Relaxed structures: amorphous Si58Al37Zr5 oxide

A learned potential made each cell by melting and quenching, and DFT then relaxed it at 0 K.

A cell of the glass, with its volume free (Al14O67Si21Zr2), relaxed in r2SCAN+rVV10:
104
Lattice="10.9826 0 0 0 10.9826 0 0 0 10.9826" pbc="T T T"
Si 3.711 6.823 0.214
O 7.631 9.643 0.246
O 0.958 4.22 0.294
O 5.267 6.682 0.275
O 9.779 8.272 0.39
Al 2.651 3.811 0.484
Al 0.626 8.206 0.49
Si 6.674 2.33 0.57
O 0.788 1.431 0.707
Si 10.494 5.181 0.654
O 8.03 1.442 0.78
O 2.891 8.115 0.789
Al 8.428 7.234 0.949
Si 0.08 0.035 1.048
O 9.796 3.665 1.012
O 6.938 3.822 1.081
O 3.051 5.567 1.126
O 5.441 1.61 1.335
O 1.007 9.71 1.329
O 0.609 6.514 1.355
Al 3.52 9.57 1.538
O 3.173 0.248 1.668
O 9.127 5.765 1.663
O 5.154 9.346 1.835
Al 6.82 9.66 1.806
O 3.144 2.891 1.938
Si 4.041 1.504 2.085
Al 8.336 4.081 2.065
O 10.005 0.254 2.269
Si 8.549 0.96 2.27
Si 1.908 6.047 2.308
O 7.621 8.07 2.314
O 7.449 10.932 2.834
O 8.716 2.42 2.999
O 1.682 4.708 3.094
O 2.448 7.27 3.226
O 6.086 6.377 3.486
O 4.242 1.625 3.716
Al 2.968 3.601 3.654
O 7.427 4.267 3.792
Si 7.188 7.508 3.819
O 4.549 4.287 3.857
Si 5.954 4.956 4.271
O 10.761 8.169 4.53
Al 8.637 3.202 4.587
O 6.541 8.776 4.608
O 4.296 10.168 4.573
O 10.175 4.023 4.738
O 8.394 6.96 4.672
O 1.826 2.803 4.842
Si 2.787 7.314 4.835
Si 4.603 0.715 5.027
O 4.335 7.591 5.132
Si 5.122 8.983 5.336
O 2.473 5.84 5.383
O 0.992 10.758 5.353
Si 0.597 9.215 5.464
O 6.113 0.764 5.562
Si 0.433 3.458 5.561
O 2.035 8.479 5.632
Al 9.65 7.415 5.74
O 8.307 2.052 5.763
O 6.043 5.064 5.862
Al 1.748 1.222 6.022
O 3.57 1.219 6.16
O 0.05 2.072 6.313
Si 7.512 0.831 6.387
O 8.327 10.401 6.505
O 10.438 8.919 6.74
O 0.928 4.411 6.775
Si 2.191 5.401 6.926
O 5.224 9.397 6.888
O 9.308 6.48 7.189
Al 5.309 4.894 7.402
O 3.535 4.727 7.495
Si 9.489 9.993 7.596
O 1.643 6.702 7.691
O 5.49 3.133 7.805
O 7.27 1.209 7.949
O 1.865 1.562 7.865
O 10.412 0.179 8.046
Al 0.089 1.739 8.081
O 3.037 8.904 8.316
Si 4.542 9.55 8.37
Zr 3.739 1.984 8.473
O 7.984 3.798 8.495
O 6.23 5.955 8.486
Si 6.883 2.645 8.558
O 4.381 0.144 8.777
Zr 8.557 5.7 8.786
Si 2.169 7.659 8.877
O 8.877 9.224 8.899
O 10.536 2.726 9.32
O 5.435 8.7 9.38
O 3.169 6.629 9.693
Al 6.075 7.152 9.781
O 0.97 8.144 9.795
O 6.268 2.304 10.006
O 3.305 2.984 10.107
O 10.051 5.656 10.16
O 7.731 6.928 10.339
Si 9.04 9.525 10.493
O 10.118 10.699 10.72
Al 10.908 2.729 10.955

A cell of the glass, with its volume free (Al12O62Si20Zr2), relaxed in r2SCAN+rVV10:
96
Lattice="10.8956 0 0 0 10.8956 0 0 0 10.8956" pbc="T T T"
O 8.916 4.948 0.139
O 4.891 0.116 0.158
Si 5.034 1.685 0.545
Si 3.96 7.594 0.452
Si 7.443 5.337 0.64
O 9.527 10.573 0.632
O 7.462 6.977 0.735
O 3.645 2.322 0.956
Al 2.015 1.723 1.201
O 3.285 8.789 1.263
O 4.859 6.78 1.515
O 0.581 9.086 1.688
O 6.348 9.267 1.845
O 6.043 1.377 1.897
O 0.82 2.793 1.881
O 7.113 4.378 1.904
Si 10.005 9.661 1.868
Si 7.406 7.996 1.951
O 8.88 8.524 2.22
Al 2.115 9.593 2.242
O 2.424 0.46 2.413
O 8.738 1.876 2.452
Al 7.328 2.847 2.616
Si 6.09 10.691 2.641
Si 5.135 6.518 3.076
O 6.841 6.865 3.152
O 10.031 10.588 3.219
Si 1.067 3.356 3.361
Si 8.8 0.686 3.525
O 0.937 4.966 3.508
O 4.682 5.074 3.495
O 9.357 5.774 3.498
O 4.703 10.594 3.523
O 7.364 10.8 3.584
O 2.63 2.992 3.678
Al 3.305 1.257 3.825
O 2.4 9.02 3.963
O 4.709 7.668 4.079
Si 10.763 5.923 4.25
O 7.11 2.831 4.31
Al 8.031 6.311 4.424
O 0.352 7.476 4.355
O 4.635 2.225 4.544
O 0.167 2.607 4.508
Al 4.112 9.197 4.497
Al 3.931 3.971 4.627
O 2.389 0.62 5.121
O 8.945 1.087 5.075
O 8.261 7.843 5.136
Si 1.481 8.294 5.152
Si 5.993 2.58 5.42
Si 10.123 1.987 5.652
O 5.462 4.092 5.832
O 2.881 4.685 5.813
O 10.526 5.444 5.796
O 7.889 5.235 5.937
O 2.384 7.259 5.97
O 4.209 9.289 6.219
O 1.085 9.494 6.175
Si 1.563 0.169 6.372
O 10.88 0.807 6.558
O 6.198 1.519 6.578
O 9.503 3.132 6.569
Si 7.999 8.324 6.619
Si 9.347 4.744 6.654
Si 3.033 5.977 6.71
O 6.84 9.519 6.665
Al 6.227 5.338 6.922
O 4.64 6.39 7.025
O 6.962 7.182 7.337
O 9.324 8.852 7.319
Al 6.787 0.229 7.538
Zr 5.253 8.409 7.528
O 2.235 0.615 7.736
Al 9.766 10.483 7.73
O 8.357 0.443 8.148
O 6.321 4.231 8.245
O 9.501 5.081 8.201
O 2.336 5.881 8.158
O 5.521 10.279 8.627
O 10.893 10.54 9.057
Al 1.723 10.894 9.258
O 3.926 4.289 9.524
O 3.021 9.816 9.546
Si 5.532 4.043 9.611
Si 2.638 5.283 9.639
Zr 10.232 4.18 9.845
O 9.921 2.301 9.946
Si 4.557 9.943 9.913
O 1.298 4.547 10.13
O 4.934 8.338 10.162
O 5.78 2.553 10.307
Al 10.362 0.71 10.43
O 6.169 5.156 10.569
O 3.003 6.553 10.59
O 1.295 0.905 10.73

A cell of the glass, with its volume free (Al14O65Si21Zr), relaxed in r2SCAN+rVV10:
101
Lattice="11.1907 0 0 0 11.1907 0 0 0 11.1907" pbc="T T T"
O 3.941 9.219 0.004
O 6.434 8.888 0.177
O 4.606 0.801 0.289
O 5.971 5.389 0.284
O 3.838 3.348 0.518
Al 0.352 6.491 0.532
O 2.135 5.494 0.616
O 8.155 6.973 0.601
Al 7.308 2.066 0.695
O 10.237 5.092 0.662
Si 7.955 8.596 0.743
O 10.319 0.54 0.793
O 1.461 10.278 0.874
O 8.269 3.488 1.035
Si 5.126 9.046 1.126
Al 3.071 4.324 1.649
Si 9.551 4.064 1.78
Si 5.035 0.666 1.868
O 4.856 7.67 1.92
Al 0.216 10.93 1.856
Zr 5.918 6.071 2.022
O 6.326 1.585 2.058
O 0.283 7.23 2.078
O 5.208 10.272 2.148
O 7.917 8.935 2.295
O 10.488 2.911 2.372
O 1.827 3.541 2.471
O 3.761 1.131 2.744
O 4.481 4.794 2.732
O 1.097 1.089 3.046
O 9.088 4.997 3.032
O 10.564 9.971 2.97
Si 0.683 2.726 3.17
Al 9.067 9.405 3.474
Si 2.599 0.635 3.727
O 7.132 6.638 3.695
Si 0.119 7.231 3.66
O 2.487 10.236 3.884
Si 8.663 6.137 4.049
O 9.643 7.469 3.953
O 0.473 5.768 4.247
O 3.242 7.737 4.43
Al 4.506 4.287 4.497
O 0.754 8.366 4.596
O 0.544 3.224 4.711
O 8.23 10.23 4.703
O 2.837 4.597 4.807
Si 2.252 8.929 4.811
O 5.737 3.117 4.94
O 2.821 1.422 5.078
Si 1.279 4.637 5.134
O 5.165 5.697 5.32
Al 6.653 6.57 5.515
O 8.298 5.721 5.562
Al 4.067 7.028 5.75
O 5.579 8.08 5.878
O 7.367 1.198 6.063
Si 8.067 10.906 6.13
Si 6.558 2.613 6.263
O 2.484 9.272 6.384
Al 3.396 1.635 6.657
O 1.032 5.025 6.685
O 9.514 11.006 6.863
O 7.399 3.776 7.032
O 7.25 9.808 7.042
O 5.252 2.152 7.237
O 3.104 3.279 7.224
O 3.182 6.618 7.158
O 7.105 6.942 7.307
Si 6.4 8.472 7.27
O 3.084 0.271 7.622
Al 8.128 5.345 7.555
Si 1.789 6.04 7.686
Si 2.215 10.143 7.728
O 9.671 6.085 7.841
O 0.652 10.431 7.893
O 0.795 7.307 7.983
Si 10.253 10.332 8.126
Si 4.363 3.249 8.212
O 9.855 8.752 8.327
Si 10.468 7.266 8.533
O 5.47 8.748 8.502
O 5.192 4.5 8.723
O 2.681 9.331 9.12
O 1.978 5.4 9.194
O 3.922 2.242 9.397
O 9.894 11.184 9.429
O 7.917 5.105 9.492
Al 4.239 8.468 9.573
Al 6.331 4.507 10.038
O 4.017 6.829 10.089
O 10.415 6.831 10.174
Si 2.581 6.271 10.42
O 6.169 2.806 10.666
Al 8.979 5.878 10.7
Si 4.581 2.276 10.84
O 1.59 7.584 10.827
Al 2.156 9.294 10.927
Si 9.291 11.109 10.931
O 7.913 0.718 11.037
O 9.037 9.48 11.138

A cell of the glass, with its volume free (Al12O62Si20Zr2), relaxed in r2SCAN+rVV10:
96
Lattice="10.5658 0 0 0 10.5658 0 0 0 10.5658" pbc="T T T"
O 8.441 8.671 0.095
O 4.573 7.888 0.195
O 9.971 0.419 0.487
O 5.493 0.898 0.508
Al 9.526 2.29 0.472
Si 1.973 3.279 0.686
O 9.25 3.932 0.805
O 3.362 2.53 0.915
O 7.363 6.27 0.918
Al 3.059 8.729 0.855
O 1.614 9.994 0.924
O 0.751 2.223 1.096
Al 6.457 2.249 1.275
O 1.736 4.736 1.349
Si 7.853 7.804 1.315
O 4.446 5.355 1.438
O 2.225 7.238 1.492
O 8.12 1.61 1.631
Si 0.837 0.618 1.704
Al 3.964 1.028 1.707
O 6.575 3.962 1.707
Al 8.118 4.777 1.724
O 6.644 8.691 1.895
O 4.117 9.793 2.035
O 9.032 7.593 2.397
Al 1.742 6 2.593
O 2.253 1.004 2.718
O 5.325 1.721 2.813
Si 5.301 8.904 2.753
O 10.307 0.71 2.909
Si 4.572 5.953 2.896
O 4.526 7.537 2.964
Si 8.772 1.192 3.134
O 8.727 5.176 3.354
O 0.461 6.394 3.646
O 3.143 5.607 3.68
Si 9.454 6.649 3.652
O 8.044 10.461 3.746
O 5.816 5.519 3.803
O 8.583 2.485 4.033
O 5.705 9.413 4.216
Si 2.181 1.342 4.361
Si 5.165 1.824 4.476
O 1.642 2.863 4.569
O 3.734 1.18 4.786
Al 8.705 4.022 4.804
Si 6.959 10.163 4.912
O 5.091 3.34 4.993
O 8.736 7.152 4.989
O 1.334 0.308 5.162
Si 5.845 4.744 5.231
O 6.314 1.04 5.32
Al 3.089 6.046 5.409
O 10.176 4.239 5.627
O 7.329 4.56 5.717
O 2.758 7.682 5.773
Si 1.1 3.734 5.859
O 4.765 5.68 6.132
O 10.303 8.854 6.119
O 7.618 9.271 6.081
O 2.145 4.889 6.178
Si 8.865 8.184 6.25
Al 0.562 10.286 6.544
O 9.823 0.825 7.033
O 1.137 2.796 7.187
Si 2.486 8.033 7.311
O 1.979 9.576 7.564
O 7.594 2.321 7.728
O 8.847 7.424 7.67
Al 4.777 5.71 7.942
O 1.38 6.998 7.939
O 4.013 7.654 7.991
Si 8.861 1.414 8.13
O 5.657 4.164 8.081
O 5.211 1.467 8.496
Si 6.229 2.737 8.515
Al 10.311 7.439 8.605
Si 0.915 2.472 8.714
O 6.001 6.657 8.976
O 5.743 9.496 9.033
O 1.383 1.033 9.094
O 9.814 2.42 9.142
O 8.313 0.278 9.169
O 10.493 9.206 9.183
Si 5.094 8.021 9.26
O 3.808 5.355 9.421
Al 1.778 9.944 9.438
Si 5.008 0.29 9.603
O 1.586 3.618 9.68
O 2.257 8.263 9.855
O 0.005 6.398 9.982
O 3.511 10.419 9.978
O 6.518 3.074 10.103
Zr 1.924 6.285 10.135
Si 9.296 9.884 10.051
Zr 5.688 5.078 10.522

A cell of the glass, with its volume free (Al14O67Si21Zr2), relaxed in r2SCAN+rVV10:
104
Lattice="11.3146 0 0 0 11.3146 0 0 0 11.3146" pbc="T T T"
O 6.896 1.15 0.012
O 1.561 0.252 0.417
Si 2.689 4.294 0.35
O 1.671 5.594 0.433
O 8.464 9.183 0.378
Al 9.799 10.209 0.525
Si 0.857 1.71 0.63
O 6.969 5.459 0.584
O 1.425 8.795 0.566
O 5.867 8.664 0.691
O 1.882 2.944 0.789
Si 2.103 7.141 0.844
O 8.598 3.017 0.965
Si 7.935 1.563 1.134
O 4.052 4.581 1.15
O 9.166 0.424 1.278
Al 8.14 4.523 1.649
Al 5.521 5.227 1.785
O 10.859 9.964 2.028
O 0.126 1.535 2.111
Si 5.588 8.335 2.259
O 1.643 7.333 2.378
Al 1.01 8.989 2.38
O 5.356 6.774 2.497
O 7.266 1.575 2.636
O 9.351 5.232 2.649
O 4.256 9.17 2.642
O 6.701 4.174 2.733
Al 10.13 0.111 2.822
O 6.906 8.877 3.031
O 4.795 2.621 3.066
Si 6.336 2.665 3.398
O 1.894 9.913 3.522
Si 0.484 2.208 3.603
O 0.036 3.747 3.636
Si 3.471 10.073 3.728
O 3.983 0.25 3.801
O 8.931 10.601 3.754
O 1.984 2.107 3.993
Si 10.011 4.624 3.986
Al 3.672 1.907 4.164
Si 7.681 9.716 4.159
O 10.77 1.04 4.276
O 9.087 3.511 4.682
O 6.603 10.749 4.812
O 6.681 2.438 5.018
O 10.338 5.805 5.07
O 4.128 9.575 5.21
O 8.109 8.653 5.314
O 4.113 2.896 5.585
Al 8.302 2.498 5.762
Si 5.362 10.583 5.789
Al 10.553 0.236 5.896
O 2.723 5.579 5.992
O 2.017 8.077 6.227
O 10.27 9.888 6.275
O 4.916 0.679 6.365
Al 3.082 3.983 6.447
O 8.989 0.992 6.459
O 0.688 0.73 6.636
Si 9.074 8.884 6.595
Si 10.286 6.043 6.676
Si 1.92 6.614 6.902
Zr 5.608 2.392 7.044
O 1.722 3.165 7.003
O 5.687 9.526 6.995
O 9.491 7.404 7.079
O 7.575 3.282 7.208
Zr 3.594 8.802 7.196
O 0.444 6.164 7.305
O 9.617 4.769 7.39
O 3.109 10.603 7.555
Si 1.087 1.879 7.668
O 4.357 4.072 7.724
O 8.151 9.645 7.788
Al 8.328 0.17 7.97
O 6.755 0.895 8.196
Si 8.456 4.154 8.318
O 2.792 6.919 8.304
O 11.042 2.404 8.355
Al 6.454 9.067 8.535
O 4.84 8.261 8.825
O 2.038 1.285 8.87
O 7.584 5.305 8.94
Si 3.004 11.309 9.009
O 9.32 0.612 9.314
Si 4.547 4.057 9.347
O 5.551 2.79 9.397
O 8.989 3.217 9.516
Si 10.079 2.008 9.563
O 4.367 0.384 9.702
Al 3.929 7.023 9.651
O 5.09 5.603 9.786
O 2.265 10.047 9.772
Al 6.026 0.877 9.852
O 7.103 7.789 9.891
O 6.621 10.209 9.925
O 3.119 4.02 10.098
Al 6.807 6.055 10.23
O 10.964 10.151 10.577
O 10.984 1.978 10.908
Si 1.196 10.163 10.947
Si 7.053 9.045 11.006
O 3.421 7.339 11.265

A cell of the glass, with its volume free (Al12O62Si20Zr2), relaxed in r2SCAN+rVV10:
96
Lattice="10.9026 0 0 0 10.9026 0 0 0 10.9026" pbc="T T T"
O 4.884 9.331 0.151
Si 6.374 9.744 0.592
O 10.189 4.676 0.734
O 6.322 0.414 0.927
Si 5.836 1.936 1.145
Si 8.905 5.736 1.062
O 0.182 8.998 1.213
O 4.408 6.716 1.265
Si 1.739 8.542 1.334
O 7.627 4.901 1.443
O 1.713 6.932 1.521
O 4.283 2.244 1.639
O 2.383 4.088 1.929
O 7.054 8.994 1.86
Zr 0.88 5.301 2.074
O 6.738 2.557 2.31
O 9.472 6.611 2.326
O 2.694 9.264 2.385
Si 3.696 3.405 2.616
O 4.897 4.646 2.722
Si 4.899 6.382 2.736
Al 6.736 4.21 2.782
O 9.669 0.967 2.978
O 6.483 6.656 3.005
Zr 8.029 7.856 3.099
O 1.409 0.5 3.173
Si 2.572 10.29 3.628
Si 0.155 1.18 3.82
O 3.916 0.19 3.934
O 0.79 5.192 4.032
O 4.219 7.035 4.035
Si 8.798 0.207 4.135
O 3.377 2.912 4.098
O 8.528 9.556 4.112
O 0.446 2.62 4.415
O 7.018 4.565 4.449
O 7.788 1.158 4.862
O 1.969 9.565 4.921
Al 3.987 1.559 5.014
Si 0.124 4.097 5.005
O 9.448 4.288 4.958
O 10.302 0.294 5.132
O 8.502 6.802 5.11
Si 8.163 5.177 5.344
Al 4.83 7.611 5.557
O 5.476 2.038 5.694
O 6.555 8.276 5.963
O 4.304 9.245 6.109
Si 6.87 1.491 6.189
Al 8.238 7.973 6.438
O 3.118 0.849 6.495
Al 2.675 9.824 6.521
O 0.564 4.193 6.567
O 9.57 9.207 6.71
Si 10.348 10.659 6.708
O 4.314 6.562 6.845
O 7.859 5.135 6.942
Al 5.787 9.599 6.946
O 6.738 0.094 6.987
O 10.757 6.784 6.96
O 7.71 2.55 7.075
O 0.894 10.083 7.145
O 2.235 8.141 7.385
Al 0.444 8.363 7.459
Si 0.569 5.445 7.576
O 10.025 0.979 7.677
Si 7.422 3.895 7.939
Si 3.155 6.856 7.884
Si 3.088 1.088 8.146
O 2.083 5.653 8.061
O 8.103 7.625 8.246
O 5.853 3.957 8.266
O 1.594 1.521 8.491
O 5.629 8.824 8.487
O 3.369 10.403 8.539
O 4.065 2.17 8.793
O 10.508 5.347 8.919
Si 0.087 1.281 9.017
Al 9.55 6.921 9.122
O 10.763 8.219 9.152
O 8.257 4.015 9.291
Si 6.815 8.061 9.31
O 3.652 7.302 9.394
Si 4.967 3.36 9.485
O 10.623 2.592 9.798
Al 3.77 9.128 9.766
O 10.85 0.015 9.949
Al 9.822 4.034 9.96
O 6.243 6.741 9.976
O 4.194 4.605 10.143
O 7.393 9.243 10.279
Al 0.34 9.37 10.419
Al 4.672 6.235 10.515
O 5.918 2.627 10.575
O 8.883 6.66 10.665
O 2.155 9.036 10.674
